Relaxed surfaces of CaSrCoAlO5 (P212121)

Miller indices refer to the conventional cell with roughly a = 5.3 Å, b = 15.0 Å, c = 5.6 Å. A slab's termination, or an adsorbate's site, needn't be the most stable one. Unless it was free, the lattice is the bulk crystal's, which may come from another functional.

A (100) slab with OH added as an adsorbate (8 Al, 8 Ca, 8 Co, 1 H, 41 O and 8 Sr atoms, net moment 1 μB), relaxed in r2SCAN with the first 20 atoms held:
74
Lattice="5.6225 0 0 0 14.9945 0 0 0 26.2031" pbc="T T F"
O 2.831 0.222 6.729
O 2.693 7.576 6.747
O 0.525 11.118 7.45
Sr 1.537 13.149 7.758
Co 4.062 14.729 7.847
O 4.435 5.491 7.932
Sr 1.275 5.87 7.87
Co 3.969 7.718 7.913
Ca 1.564 9.308 7.931
Ca 1.385 1.55 8
O 4.991 2.532 8.019
Al 4 3.87 7.985
O 3.868 12.793 8.061
O 3.713 9.76 8.235
Al 4.645 11.231 8.278
O 2.347 3.623 8.448
O 5.621 7.77 8.838
O 0.038 14.846 8.803
O 2.83 0.089 9.363
O 2.75 7.29 9.413
O 5.002 11.394 10.077
Al 1.833 3.679 10.206
Sr 4.439 1.702 10.423
O 0.863 5.093 10.404
Ca 4.369 5.927 10.448
O 1.248 2.07 10.516
Co 1.312 7.697 10.47
O 1.578 9.678 10.536
Co 1.434 14.938 10.525
O 1.796 12.755 10.643
Ca 4.014 13.352 10.592
Sr 4.012 9.266 10.711
Al 0.923 11.259 10.9
O 3.378 3.891 11.061
O 5.559 7.536 11.663
O 0.02 14.834 11.682
O 2.847 0.176 11.994
O 2.749 7.427 12.044
O 0.556 11.116 12.676
Al 3.744 3.71 12.827
O 4.631 2.218 13.023
Sr 1.203 5.699 12.996
Co 4.257 0.094 13.144
O 4.032 12.935 13.134
Ca 1.219 1.613 13.177
O 4.394 5.291 13.212
Co 4.122 7.27 13.233
Sr 1.584 13.332 13.23
Ca 1.554 9.063 13.258
O 3.674 9.896 13.293
Al 4.608 11.335 13.505
O 2.197 3.574 13.645
O 5.553 7.681 14.284
O 5.599 14.921 14.445
O 2.729 0.202 14.67
O 2.793 7.217 14.874
O 5.066 11.413 15.282
Al 1.83 3.716 15.442
O 0.898 5.197 15.48
O 2.063 12.563 15.611
O 1.043 2.154 15.658
O 1.604 9.575 15.717
Al 1.124 11.184 15.657
Ca 4.363 5.655 15.757
Co 1.144 7.226 15.781
Sr 4.07 9.119 15.814
Ca 4.081 13.514 15.768
Co 1.381 0.184 15.884
Sr 4.33 1.776 16.061
O 3.339 3.842 16.257
O 5.5 7.41 16.946
O 0.204 14.783 16.996
O 2.829 0.06 17.178
H 2.395 14.925 18.025

A (100) slab with O added as an adsorbate (8 Al, 8 Ca, 8 Co, 41 O and 8 Sr atoms), relaxed in r2SCAN with the first 20 atoms held:
73
Lattice="5.6225 0 0 0 14.9945 0 0 0 26.2031" pbc="T T F"
O 2.831 0.222 6.729
O 2.693 7.576 6.747
O 0.525 11.118 7.45
Sr 1.537 13.149 7.758
Co 4.062 14.729 7.847
O 4.435 5.491 7.932
Sr 1.275 5.87 7.87
Co 3.969 7.718 7.913
Ca 1.564 9.308 7.931
Ca 1.385 1.55 8
O 4.991 2.532 8.019
Al 4 3.87 7.985
O 3.868 12.793 8.061
O 3.713 9.76 8.235
Al 4.645 11.231 8.278
O 2.347 3.623 8.448
O 5.621 7.77 8.838
O 0.038 14.846 8.803
O 2.83 0.089 9.363
O 2.75 7.29 9.413
O 5.001 11.397 10.071
Al 1.833 3.671 10.202
Sr 4.444 1.701 10.425
O 0.863 5.086 10.401
Ca 4.37 5.925 10.445
O 1.249 2.058 10.505
Co 1.312 7.701 10.46
O 1.581 9.688 10.55
Co 1.417 14.91 10.517
O 1.78 12.781 10.648
Ca 4.012 13.351 10.613
Sr 4.016 9.275 10.717
Al 0.918 11.275 10.905
O 3.379 3.885 11.056
O 5.562 7.539 11.655
O 0.008 14.845 11.685
O 2.858 0.192 12.003
O 2.755 7.429 12.038
O 0.543 11.125 12.665
Al 3.743 3.703 12.82
O 4.63 2.207 13.016
Sr 1.206 5.704 12.985
O 4.026 12.952 13.055
Co 4.212 0.102 13.168
Ca 1.225 1.588 13.196
O 4.402 5.28 13.207
Co 4.119 7.256 13.235
Ca 1.542 9.068 13.199
O 3.66 9.927 13.316
Sr 1.59 13.331 13.312
Al 4.603 11.369 13.513
O 2.188 3.578 13.622
O 5.562 7.679 14.26
O 5.453 14.92 14.354
O 2.747 0.231 14.626
O 2.822 7.212 14.867
O 5.168 11.449 15.252
Al 1.882 3.746 15.414
O 0.943 5.221 15.48
O 2.321 12.291 15.491
O 1.113 2.158 15.649
Al 1.193 11.086 15.635
O 1.551 9.444 15.735
Ca 4.402 5.662 15.757
Co 1.161 7.295 15.763
Sr 4.068 9.159 15.79
Ca 4.123 13.528 15.84
Sr 4.435 1.771 16.122
Co 1.67 0.406 16.17
O 3.391 3.828 16.221
O 5.504 7.414 16.917
O 0.287 14.869 16.967
O 2.941 14.971 17.198

A (100) slab with O added as an adsorbate (8 Al, 8 Ca, 8 Co, 41 O and 8 Sr atoms), relaxed in r2SCAN with the first 20 atoms held:
73
Lattice="5.6225 0 0 0 14.9945 0 0 0 26.2031" pbc="T T F"
O 2.831 0.222 6.729
O 2.693 7.576 6.747
O 0.525 11.118 7.45
Sr 1.537 13.149 7.758
Co 4.062 14.729 7.847
O 4.435 5.491 7.932
Sr 1.275 5.87 7.87
Co 3.969 7.718 7.913
Ca 1.564 9.308 7.931
Ca 1.385 1.55 8
O 4.991 2.532 8.019
Al 4 3.87 7.985
O 3.868 12.793 8.061
O 3.713 9.76 8.235
Al 4.645 11.231 8.278
O 2.347 3.623 8.448
O 5.621 7.77 8.838
O 0.038 14.846 8.803
O 2.83 0.089 9.363
O 2.75 7.29 9.413
O 5.002 11.395 10.074
Al 1.832 3.68 10.208
Sr 4.439 1.698 10.426
O 0.863 5.096 10.404
O 1.247 2.073 10.525
Ca 4.366 5.927 10.452
Co 1.31 7.694 10.467
O 1.577 9.678 10.545
Co 1.436 14.915 10.523
O 1.794 12.759 10.645
Ca 4.016 13.354 10.603
Sr 4.012 9.269 10.714
Al 0.921 11.264 10.901
O 3.374 3.888 11.071
O 5.559 7.536 11.662
O 0.026 14.84 11.684
O 2.865 0.173 11.981
O 2.748 7.424 12.042
O 0.545 11.116 12.671
Al 3.74 3.711 12.838
O 4.639 2.227 13.044
Sr 1.197 5.702 13.003
Ca 1.231 1.593 13.13
O 4.038 12.946 13.129
Co 4.26 0.096 13.157
O 4.386 5.292 13.221
Co 4.112 7.269 13.241
Ca 1.543 9.065 13.227
O 3.659 9.91 13.302
Sr 1.581 13.333 13.263
Al 4.603 11.345 13.511
O 2.187 3.561 13.654
O 5.549 7.69 14.278
O 5.577 14.939 14.435
O 2.676 0.24 14.608
O 2.8 7.219 14.875
O 5.092 11.421 15.276
Al 1.849 3.754 15.443
O 0.907 5.217 15.483
O 2.152 12.451 15.562
O 1.071 2.177 15.736
O 1.569 9.513 15.729
Al 1.137 11.138 15.657
Ca 4.378 5.674 15.778
Co 1.146 7.289 15.778
Sr 4.057 9.14 15.815
Ca 4.078 13.527 15.768
Co 1.462 0.32 16.002
Sr 4.323 1.774 16.046
O 3.359 3.851 16.249
O 5.496 7.427 16.941
O 0.148 14.833 16.959
O 2.727 0.056 17.093

A (100) slab with O2H added as an adsorbate (8 Al, 8 Ca, 8 Co, 1 H, 42 O and 8 Sr atoms, net moment 1 μB), relaxed in r2SCAN with the first 20 atoms held:
75
Lattice="5.6225 0 0 0 14.9945 0 0 0 26.2031" pbc="T T F"
O 2.831 0.222 6.729
O 2.693 7.576 6.747
O 0.525 11.118 7.45
Sr 1.537 13.149 7.758
Co 4.062 14.729 7.847
O 4.435 5.491 7.932
Sr 1.275 5.87 7.87
Co 3.969 7.718 7.913
Ca 1.564 9.308 7.931
Ca 1.385 1.55 8
O 4.991 2.532 8.019
Al 4 3.87 7.985
O 3.868 12.793 8.061
O 3.713 9.76 8.235
Al 4.645 11.231 8.278
O 2.347 3.623 8.448
O 5.621 7.77 8.838
O 0.038 14.846 8.803
O 2.83 0.089 9.363
O 2.75 7.29 9.413
O 5.002 11.398 10.074
Al 1.833 3.678 10.207
Sr 4.442 1.701 10.424
O 0.863 5.091 10.405
O 1.248 2.068 10.52
Ca 4.369 5.928 10.455
Co 1.313 7.702 10.467
O 1.58 9.683 10.52
Co 1.437 14.934 10.53
O 1.798 12.762 10.644
Ca 4.015 13.351 10.587
Sr 4.012 9.266 10.705
Al 0.927 11.263 10.892
O 3.382 3.884 11.056
O 5.562 7.545 11.662
O 0.014 14.831 11.677
O 2.843 0.177 12.015
O 2.746 7.432 12.035
O 0.557 11.111 12.663
Al 3.741 3.722 12.824
O 4.622 2.224 13.049
Sr 1.199 5.712 12.998
Co 4.267 0.082 13.144
O 4.038 12.927 13.148
Ca 1.226 1.615 13.193
O 4.391 5.304 13.193
Co 4.116 7.283 13.232
Ca 1.549 9.061 13.249
Sr 1.581 13.329 13.25
O 3.666 9.891 13.276
Al 4.613 11.317 13.49
O 2.193 3.586 13.641
O 5.543 7.699 14.285
O 5.612 14.924 14.428
O 2.704 0.162 14.741
O 2.788 7.226 14.861
O 5.069 11.38 15.265
Al 1.818 3.754 15.441
O 0.885 5.227 15.468
O 1.034 2.189 15.641
O 2.052 12.539 15.605
O 1.599 9.552 15.729
Al 1.121 11.161 15.675
Ca 4.087 13.457 15.704
Ca 4.359 5.683 15.77
Co 1.139 7.261 15.78
Sr 4.057 9.121 15.827
Sr 4.305 1.829 15.928
Co 1.338 0.236 15.956
O 3.329 3.88 16.245
O 5.496 7.43 16.949
O 0.042 14.811 16.953
O 2.559 0.525 17.356
O 3.138 14.276 17.866
H 4.001 14.609 18.176

A (100) slab with O2H added as an adsorbate (8 Al, 8 Ca, 8 Co, 1 H, 42 O and 8 Sr atoms, net moment 1 μB), relaxed in r2SCAN with the first 20 atoms held:
75
Lattice="5.6225 0 0 0 14.9945 0 0 0 26.2031" pbc="T T F"
O 2.831 0.222 6.729
O 2.693 7.576 6.747
O 0.525 11.118 7.45
Sr 1.537 13.149 7.758
Co 4.062 14.729 7.847
O 4.435 5.491 7.932
Sr 1.275 5.87 7.87
Co 3.969 7.718 7.913
Ca 1.564 9.308 7.931
Ca 1.385 1.55 8
O 4.991 2.532 8.019
Al 4 3.87 7.985
O 3.868 12.793 8.061
O 3.713 9.76 8.235
Al 4.645 11.231 8.278
O 2.347 3.623 8.448
O 5.621 7.77 8.838
O 0.038 14.846 8.803
O 2.83 0.089 9.363
O 2.75 7.29 9.413
O 4.997 11.386 10.08
Al 1.833 3.675 10.207
Sr 4.436 1.7 10.427
O 0.861 5.087 10.411
Ca 4.37 5.925 10.447
O 1.244 2.066 10.505
Co 1.317 7.708 10.484
O 1.581 9.679 10.517
Co 1.425 14.951 10.508
O 1.786 12.752 10.615
Ca 4.005 13.344 10.582
Sr 4.013 9.258 10.703
Al 0.925 11.254 10.892
O 3.378 3.888 11.065
O 5.554 7.529 11.667
O 0.012 14.829 11.671
O 2.847 0.18 11.971
O 2.742 7.44 12.07
O 0.583 11.122 12.68
Al 3.746 3.713 12.833
O 4.639 2.224 13.047
Sr 1.204 5.689 12.986
Co 4.246 0.073 13.136
O 3.991 12.881 13.1
Ca 1.23 1.59 13.202
O 4.382 5.303 13.22
Co 4.147 7.308 13.229
Sr 1.564 13.359 13.165
O 3.754 9.823 13.292
Ca 1.59 9.088 13.356
Al 4.622 11.307 13.492
O 2.195 3.562 13.642
O 5.581 7.662 14.316
O 5.564 14.885 14.422
O 2.713 0.198 14.632
O 2.791 7.24 14.919
O 5.025 11.429 15.285
Al 1.846 3.662 15.444
O 0.895 5.139 15.485
O 1.872 12.847 15.636
O 1.098 2.085 15.671
Ca 4.353 5.643 15.737
O 1.724 9.808 15.696
Al 1.093 11.357 15.686
Co 1.16 7.099 15.804
Ca 4.057 13.524 15.766
Co 1.396 0.044 15.895
Sr 4.105 9.12 15.856
Sr 4.38 1.776 15.979
O 3.361 3.827 16.241
O 5.538 7.387 16.963
O 0.168 14.761 16.979
O 2.871 0.124 17.205
O 3.057 13.908 18.004
H 3.58 14.275 18.728

A (100) slab (8 Al, 8 Ca, 8 Co, 40 O and 8 Sr atoms), relaxed in r2SCAN with the first 20 atoms held:
72
Lattice="5.6225 0 0 0 14.9945 0 0 0 26.2031" pbc="T T F"
O 2.831 0.222 6.729
O 2.693 7.576 6.747
O 0.525 11.118 7.45
Sr 1.537 13.149 7.758
Co 4.062 14.729 7.847
O 4.435 5.491 7.932
Sr 1.275 5.87 7.87
Co 3.969 7.718 7.913
Ca 1.564 9.308 7.931
Ca 1.385 1.55 8
O 4.991 2.532 8.019
Al 4 3.87 7.985
O 3.868 12.793 8.061
O 3.713 9.76 8.235
Al 4.645 11.231 8.278
O 2.347 3.623 8.448
O 5.621 7.77 8.838
O 0.038 14.846 8.803
O 2.83 0.089 9.363
O 2.75 7.29 9.413
O 5.007 11.398 10.073
Al 1.836 3.689 10.207
Sr 4.434 1.696 10.419
O 0.875 5.11 10.403
O 1.246 2.087 10.545
Ca 4.376 5.938 10.452
Co 1.316 7.7 10.464
O 1.589 9.682 10.507
Co 1.43 14.904 10.532
O 1.804 12.76 10.643
Ca 4.021 13.351 10.59
Sr 4.019 9.267 10.701
Al 0.935 11.26 10.883
O 3.393 3.893 11.048
O 5.57 7.555 11.665
O 5.617 14.835 11.652
O 2.807 0.157 12.044
O 2.759 7.438 12.036
O 0.583 11.101 12.652
Al 3.747 3.734 12.815
Sr 1.207 5.726 12.999
Ca 1.212 1.641 13.104
O 4.617 2.235 13.055
Co 4.244 0.083 13.163
O 4.4 5.311 13.195
Co 4.127 7.293 13.236
Ca 1.566 9.058 13.247
O 4.06 12.908 13.155
O 3.687 9.885 13.294
Sr 1.627 13.296 13.28
Al 4.649 11.305 13.492
O 2.198 3.595 13.625
O 5.561 7.703 14.287
O 0.021 14.902 14.332
O 2.851 0.146 14.891
O 2.81 7.224 14.862
O 5.16 11.372 15.251
Al 1.835 3.76 15.422
O 0.901 5.229 15.466
O 1.059 2.197 15.631
Al 1.191 11.124 15.712
O 2.184 12.46 15.681
Ca 4.197 13.444 15.699
Co 1.251 0.263 15.848
Ca 4.376 5.685 15.766
Co 1.158 7.274 15.787
Sr 4.089 9.123 15.831
O 1.622 9.502 15.769
Sr 4.348 1.847 15.921
O 3.338 3.873 16.249
O 5.507 7.418 16.954
O 0.021 14.773 16.967
